Relaxed point defects in PCu3S4 (Pmn21)

Each is one defect in a periodic cell, named by the atoms that it adds and removes. Nearby atoms may have rearranged, and its site needn't be the most stable one. Unless it was free, the lattice is the bulk crystal's, which may come from another functional.

Cu in place of one S atom (Cu25P8S31, charge -1), relaxed in r2SCAN:
64
Lattice="7.2195 6.2914 -6.0385 7.2195 -6.2914 -6.0385 -7.2195 6.2914 -6.0385" pbc="T T T"
S 7.221 5.132 -16.064
Cu 5.379 4.248 -15.05
Cu 9.066 4.248 -15.051
S 3.558 1.146 -13.007
S 10.882 1.144 -13.009
S 3.577 7.41 -13.032
S 1.717 4.262 -12.921
S 7.219 0.825 -12.783
S 5.511 4.179 -12.787
S 8.928 4.179 -12.787
S 1.705 10.491 -12.814
P -0.001 5.194 -12.066
P 7.22 5.15 -12.085
Cu 3.592 5.336 -12.1
Cu 5.41 2.012 -12.014
Cu 9.03 2.012 -12.02
Cu 1.672 2.169 -12.038
Cu 1.77 8.341 -12.035
Cu -0.011 3.805 -10.353
S 7.223 -1.132 -10
S 7.222 5.089 -10.007
S 3.631 -0.88 -9.803
S 10.816 -0.875 -9.803
S 5.399 2.034 -9.757
S 9.051 2.038 -9.762
S -1.654 2.244 -9.789
S 1.615 2.264 -9.792
S 3.548 5.445 -9.817
S -1.899 8.36 -9.772
S 1.901 8.36 -9.774
Cu 5.401 -2.102 -9.108
Cu 9.043 -2.101 -9.107
P 3.642 1.094 -9.098
P 10.799 1.094 -9.095
Cu 5.324 4.211 -9.052
Cu -0.009 0.836 -9.001
Cu 7.227 0.928 -9.026
Cu 9.118 4.212 -9.05
P -3.619 7.384 -9.047
P 3.621 7.381 -9.049
Cu 1.997 4.236 -8.851
Cu 0.002 7.54 -8.924
Cu -2.011 4.225 -8.849
S 3.646 1.117 -6.991
S 5.502 -2.033 -6.884
S 0.001 0.795 -6.764
S 7.22 0.862 -6.771
S 5.514 4.199 -6.777
S -1.723 4.194 -6.668
S 1.724 4.197 -6.668
Cu 3.628 -0.957 -6.062
P 7.219 5.187 -6.073
Cu 5.545 -4.125 -5.999
Cu -1.794 1.992 -6.029
Cu 1.798 1.993 -6.031
Cu 5.452 2.05 -5.995
P 0.001 5.176 -6.027
Cu -3.645 5.369 -6.023
Cu 3.645 5.368 -6.024
S 3.672 -0.844 -3.78
S -1.897 2.019 -3.763
S 1.899 2.021 -3.764
Cu 0.001 0.869 -3.045
S -0.001 0.814 -0.784

Cu in place of one S atom (Cu25P8S31, charge -3), loosely relaxed in r2SCAN:
64
Lattice="7.2195 6.2914 -6.0385 7.2195 -6.2914 -6.0385 -7.2195 6.2914 -6.0385" pbc="T T T"
S 7.346 5.161 -16.078
Cu 5.512 4.232 -15.084
P 3.631 7.405 -15.091
Cu 9.125 4.215 -15.012
S 3.647 7.386 -12.993
S 10.789 1.297 -12.945
S 1.618 4.299 -12.941
S 7.105 0.875 -12.821
S 5.562 4.181 -12.829
S 8.892 4.2 -12.781
S 1.725 10.54 -12.82
Cu 1.387 2.163 -12.558
S 3.352 1.296 -12.299
Cu 3.584 5.3 -12.155
P 7.213 5.205 -12.083
Cu 8.885 2.043 -12.016
Cu 1.878 8.406 -11.979
Cu 5.384 2.127 -11.834
Cu 2.879 2.51 -10.503
S 3.48 4.561 -10.069
S 7.333 -1.171 -10.044
S -0.114 5.219 -10.014
S 7.188 5.189 -10.012
S -1.801 8.399 -9.878
S 10.923 -0.81 -9.82
S 9.156 2.082 -9.754
S -1.88 2.129 -9.722
S 1.994 8.39 -9.739
S 3.709 -0.92 -9.638
S 5.603 1.89 -9.585
Cu 9.198 -2.118 -9.15
Cu 0.079 7.301 -9.068
Cu 5.539 -1.989 -8.966
Cu 7.443 0.814 -8.975
P 3.679 1.107 -9.046
Cu 5.433 4.131 -9.047
Cu -1.923 4.284 -8.982
Cu 9.058 4.28 -9.042
P -3.46 7.303 -9.023
P 3.743 7.325 -9.043
Cu -0.442 0.646 -8.908
Cu 1.647 4.507 -8.949
S 3.68 1.099 -6.926
S 0.026 0.871 -6.764
S 5.486 4.241 -6.797
S 1.691 4.267 -6.789
S 5.533 -2.049 -6.742
S 7.295 0.9 -6.736
S -1.776 4.274 -6.728
Cu 3.583 -0.993 -6.13
P 7.208 -1.027 -6.058
Cu 1.872 2.108 -6.064
Cu 5.496 2.106 -6.062
P -0.035 5.233 -6.062
P 7.205 5.188 -6.096
Cu 3.623 5.474 -6.069
Cu -1.769 2.112 -5.957
Cu 5.401 -4.157 -5.914
Cu -3.656 5.396 -5.869
S 3.597 -0.888 -3.911
S 2.03 2.036 -3.799
S -1.795 2.205 -3.708
Cu 0.088 1.042 -3.111
S -0.221 0.787 -0.846

Cu in place of one S atom (Cu25P8S31, charge -2, atomic moments summing to 0.8 μB), loosely relaxed in r2SCAN:
64
Lattice="7.2195 6.2914 -6.0385 7.2195 -6.2914 -6.0385 -7.2195 6.2914 -6.0385" pbc="T T T"
S 7.349 5.158 -16.078
Cu 5.498 4.264 -15.089
P 3.619 7.404 -15.072
Cu 9.129 4.22 -14.988
S 3.627 7.374 -12.974
S 10.792 1.283 -12.942
S 1.631 4.281 -12.9
S 7.141 0.871 -12.811
S 5.584 4.179 -12.835
S 8.925 4.228 -12.751
S 1.708 10.51 -12.814
Cu 1.472 2.114 -12.66
S 3.436 1.169 -12.421
P 7.225 5.203 -12.074
Cu 3.618 5.282 -12.13
Cu 8.912 2.071 -12.002
Cu 1.855 8.376 -11.96
Cu 5.421 2.089 -11.871
Cu 3.048 2.515 -10.711
S 7.297 -1.168 -10.026
S 3.504 4.537 -10.044
S -0.119 5.211 -10.003
S 7.195 5.206 -10.001
S -1.817 8.412 -9.852
S 10.898 -0.809 -9.806
S 3.697 -0.916 -9.661
S -1.899 2.133 -9.711
S 9.152 2.09 -9.74
S 1.97 8.404 -9.721
S 5.637 1.904 -9.616
Cu 9.149 -2.087 -9.11
P 3.721 1.118 -9.13
Cu 0.067 7.291 -9.057
P -3.529 7.401 -9.069
Cu 5.498 -2.002 -8.951
Cu 7.449 0.814 -8.955
Cu 5.464 4.147 -9.019
Cu -1.93 4.289 -8.97
Cu 9.05 4.28 -9.034
P 3.71 7.326 -9.03
Cu -0.489 0.62 -8.906
Cu 1.667 4.61 -8.93
S 3.652 1.136 -7.011
S -0.013 0.86 -6.767
S 5.489 4.233 -6.778
S 1.7 4.284 -6.782
S 5.512 -2.043 -6.726
S 7.271 0.883 -6.722
S -1.741 4.241 -6.727
Cu 3.603 -0.921 -6.074
Cu 1.813 2.101 -6.138
P 7.208 5.182 -6.089
P 7.191 -1.043 -6.041
Cu 5.46 2.083 -6.048
P -0.024 5.227 -6.046
Cu 3.632 5.469 -6.049
Cu 5.384 -4.154 -5.906
Cu -1.792 2.091 -5.934
Cu -3.624 5.287 -5.876
S 1.986 2.085 -3.853
S 3.592 -0.832 -3.84
S -1.831 2.193 -3.69
Cu 0.07 1.058 -3.093
S -0.212 0.797 -0.82

Cu in place of one P atom (Cu25P7S32, charge -4), loosely relaxed in r2SCAN:
64
Lattice="7.2195 6.2914 -6.0385 7.2195 -6.2914 -6.0385 -7.2195 6.2914 -6.0385" pbc="T T T"
S 7.221 5.155 -16.071
Cu 5.39 4.22 -15.075
Cu 9.055 4.222 -15.076
P 3.639 7.387 -15.111
S 10.805 1.089 -13.05
S 3.638 1.09 -13.05
S 3.61 7.41 -13.038
S 1.849 4.138 -12.825
S 5.508 4.227 -12.803
S 8.934 4.228 -12.804
S 1.734 10.56 -12.823
S 7.221 0.852 -12.746
Cu 5.416 2.075 -12.052
Cu 9.028 2.076 -12.054
P 7.221 5.166 -12.121
Cu 3.579 5.314 -12.102
Cu 1.779 8.396 -12.058
Cu 1.819 2.072 -12.041
S 7.222 5.146 -10.029
S 7.221 -1.113 -9.936
S 0 5.124 -9.888
S 3.618 -0.838 -9.81
S 10.824 -0.84 -9.809
S -1.895 2.114 -9.763
S 1.898 2.113 -9.763
S 5.277 2.088 -9.798
S 9.169 2.09 -9.801
S 3.565 5.443 -9.819
S -1.901 8.356 -9.794
S 1.9 8.355 -9.792
Cu 0.001 0.955 -9.102
P 3.587 1.097 -9.074
P 3.599 7.366 -9.088
Cu 5.355 -2.114 -8.984
Cu 9.085 -2.115 -8.983
Cu 7.232 1.019 -9.009
Cu 5.358 4.26 -9.043
Cu 9.086 4.259 -9.039
Cu 0.009 7.134 -8.978
Cu -1.757 4.247 -8.909
Cu 1.758 4.245 -8.909
S 3.618 1.121 -7
S 5.366 -2.154 -6.787
S 0 0.815 -6.814
S 7.221 1.06 -6.81
S 5.487 4.274 -6.788
S 7.221 -5.391 -6.74
S -1.714 4.199 -6.671
S 1.715 4.196 -6.67
Cu 3.64 -0.974 -6.062
Cu 7.216 -1.048 -6.097
P 7.221 5.226 -6.095
Cu 5.403 -4.22 -6.001
Cu -1.774 2.008 -6.024
Cu 1.779 2.002 -6.026
Cu 5.449 2.113 -6.02
P 0.002 5.196 -5.957
Cu -3.625 5.357 -6.023
Cu 3.622 5.354 -6.021
S 3.656 -0.847 -3.781
S -1.904 2.034 -3.767
S 1.908 2.036 -3.77
Cu 0.004 0.929 -2.985
P 3.625 1.076 -3.049

Cu in place of one P atom (Cu25P7S32, charge -3, atomic moments summing to 0.9 μB), loosely relaxed in r2SCAN:
64
Lattice="7.2195 6.2914 -6.0385 7.2195 -6.2914 -6.0385 -7.2195 6.2914 -6.0385" pbc="T T T"
S 7.222 5.155 -16.075
Cu 5.386 4.233 -15.072
Cu 9.06 4.235 -15.072
S 3.64 1.092 -13.05
S 10.8 1.088 -13.051
S 3.591 7.406 -13.034
S 7.221 0.846 -12.751
S 1.787 4.125 -12.832
S 5.502 4.229 -12.801
S 8.94 4.229 -12.801
S 1.722 10.561 -12.82
Cu 5.421 2.074 -12.054
Cu 9.021 2.074 -12.054
P 7.221 5.178 -12.111
Cu 3.553 5.287 -12.115
Cu 1.825 2.056 -12.042
Cu 1.775 8.391 -12.049
S 7.222 5.154 -10.025
S 7.221 -1.1 -9.944
S 0.003 5.135 -9.855
S 3.622 -0.833 -9.81
S 10.82 -0.836 -9.807
S -1.901 2.103 -9.761
S 1.902 2.102 -9.762
S 5.277 2.096 -9.8
S 9.166 2.097 -9.801
S 3.563 5.443 -9.82
S -1.893 8.363 -9.783
S 1.899 8.366 -9.784
Cu 0 0.95 -9.097
P 3.595 1.1 -9.073
P 10.848 1.099 -9.073
P 3.595 7.37 -9.089
Cu 5.372 -2.09 -8.996
Cu 9.067 -2.091 -8.992
Cu 7.222 1.039 -9.034
Cu 5.359 4.265 -9.044
Cu 9.085 4.265 -9.04
Cu 0.01 7.155 -8.985
Cu -1.77 4.239 -8.915
Cu 1.775 4.238 -8.913
S 3.635 1.115 -6.995
S 5.428 -2.174 -6.798
S 0.001 0.821 -6.81
S 7.225 1.056 -6.83
S 5.501 4.27 -6.784
S 7.219 -5.401 -6.747
S -1.708 4.189 -6.67
S 1.709 4.187 -6.668
Cu 3.668 -1.004 -6.076
Cu 7.216 -1.03 -6.055
P 7.222 5.225 -6.091
Cu 5.393 -4.238 -6.002
Cu -1.789 1.993 -6.019
Cu 1.793 1.99 -6.02
Cu 5.454 2.102 -6.01
P 0.002 5.191 -5.971
Cu 3.616 5.348 -6.026
Cu -3.614 5.352 -6.027
S 3.66 -0.848 -3.782
S -1.911 2.043 -3.763
S 1.915 2.044 -3.763
P 3.63 1.079 -3.051
Cu 0.002 0.939 -2.994

P in place of one Cu atom (Cu23P9S32, charge +2), loosely relaxed in r2SCAN:
64
Lattice="7.2195 6.2914 -6.0385 7.2195 -6.2914 -6.0385 -7.2195 6.2914 -6.0385" pbc="T T T"
S 7.212 5.314 -15.89
Cu 5.38 4.291 -15.013
Cu 9.052 4.298 -15.014
S 3.635 1.13 -13.04
S 10.808 1.136 -13.036
S 3.556 7.421 -13.03
S 7.219 0.812 -12.833
S 1.709 4.193 -12.796
S 5.485 4.2 -12.76
S 8.949 4.201 -12.762
S 1.696 10.527 -12.746
P 7.217 5.086 -12.082
Cu 3.571 5.365 -12.061
Cu 1.819 2.041 -12.04
Cu 5.468 2.037 -12.024
Cu 8.971 2.038 -12.026
Cu 1.749 8.341 -12.013
S 7.219 -1.177 -10.029
S 0.002 5.132 -10.002
S 7.218 5.171 -10.019
S 10.773 -0.855 -9.799
S 3.659 -0.848 -9.798
S -2.157 2.094 -9.811
S 2.168 2.11 -9.82
S 5.461 2.079 -9.752
S 8.983 2.077 -9.755
S 3.596 5.463 -9.792
S -1.888 8.402 -9.762
S 1.886 8.408 -9.761
P -0.023 1.104 -9.143
P 3.789 1.077 -9.065
P 10.642 1.064 -9.058
Cu 0.001 7.223 -9.071
P 3.594 7.404 -9.075
Cu 5.411 -2.086 -9.016
Cu 9.024 -2.095 -9.016
Cu 7.22 0.854 -9.019
Cu -1.819 4.218 -9.022
Cu 1.825 4.225 -9.016
Cu 5.381 4.26 -8.996
Cu 9.057 4.259 -8.995
S 3.661 1.13 -6.995
S -0.002 0.829 -6.896
S 7.224 -5.382 -6.785
S 5.507 -2.1 -6.757
S 7.217 0.798 -6.757
S -1.71 4.189 -6.768
S 1.703 4.188 -6.765
S 5.517 4.238 -6.71
Cu 1.781 2.015 -6.051
P -0.003 5.172 -6.063
P 7.217 5.265 -6.132
Cu 5.415 -4.253 -5.996
P 7.218 -1.135 -6.044
Cu 3.645 -0.925 -6.025
Cu -1.777 2.016 -6.049
Cu 5.465 2.052 -5.977
Cu -3.591 5.356 -6.034
Cu 3.584 5.359 -6.036
S 3.625 -0.836 -3.755
S -1.911 2.066 -3.773
S 1.91 2.059 -3.777
Cu -0.003 0.974 -3.055
P 3.627 1.107 -3.039

P in place of one Cu atom (Cu23P9S32, charge +1, atomic moments summing to 0.7 μB), loosely relaxed in r2SCAN:
64
Lattice="7.2195 6.2914 -6.0385 7.2195 -6.2914 -6.0385 -7.2195 6.2914 -6.0385" pbc="T T T"
S 7.215 5.446 -15.775
Cu 5.397 4.334 -14.976
Cu 9.038 4.334 -14.969
S 3.658 1.132 -13.041
S 10.782 1.132 -13.04
S 3.557 7.401 -13.048
S 1.705 4.174 -12.791
S 1.737 10.483 -12.84
S 5.504 4.223 -12.723
S 8.93 4.221 -12.718
Cu 1.801 1.995 -12.072
Cu 3.565 5.356 -12.072
Cu 5.491 2.041 -12.039
Cu 8.948 2.038 -12.041
P 7.217 5.16 -12.008
Cu 1.757 8.344 -12.024
S 7.218 -1.187 -10.038
S 0.002 5.134 -10.005
S 7.219 5.151 -9.947
S 3.639 -0.853 -9.814
S 10.789 -0.858 -9.814
S -2.153 2.09 -9.844
S 2.157 2.1 -9.848
S 5.458 2.058 -9.773
S 8.984 2.056 -9.775
S 3.572 5.485 -9.808
S -1.875 8.443 -9.764
S 1.872 8.443 -9.764
P -0.022 1.08 -9.115
P 3.774 1.075 -9.087
P 10.66 1.065 -9.082
Cu 5.339 4.233 -9.054
Cu 9.102 4.232 -9.06
Cu -0.001 7.238 -9.092
P -3.572 7.415 -9.075
P 3.573 7.419 -9.074
Cu 5.395 -2.059 -9.008
Cu 9.037 -2.069 -9.007
Cu 7.22 0.849 -9.019
Cu -1.823 4.21 -9.033
Cu 1.829 4.215 -9.029
S 3.664 1.112 -7.012
S 7.219 -5.435 -6.826
S 5.511 -2.114 -6.754
S 7.22 0.79 -6.758
S -1.714 4.178 -6.778
S 1.711 4.177 -6.776
S 5.483 4.193 -6.798
S -0.001 7.084 -6.812
S -0.001 0.859 -6.586
P 7.222 5.184 -6.206
P -0.001 5.153 -6.076
Cu -3.608 5.347 -6.055
Cu 3.603 5.346 -6.057
Cu 5.42 -4.294 -6.033
P 7.219 -1.143 -6.045
Cu 3.648 -0.933 -6.035
Cu -1.851 2.045 -5.999
Cu 1.854 2.042 -6.002
Cu 5.464 2.054 -5.986
S 3.65 -0.811 -3.771
S -1.933 2.084 -3.734
S 1.931 2.077 -3.737
Cu -0.004 0.982 -3.058
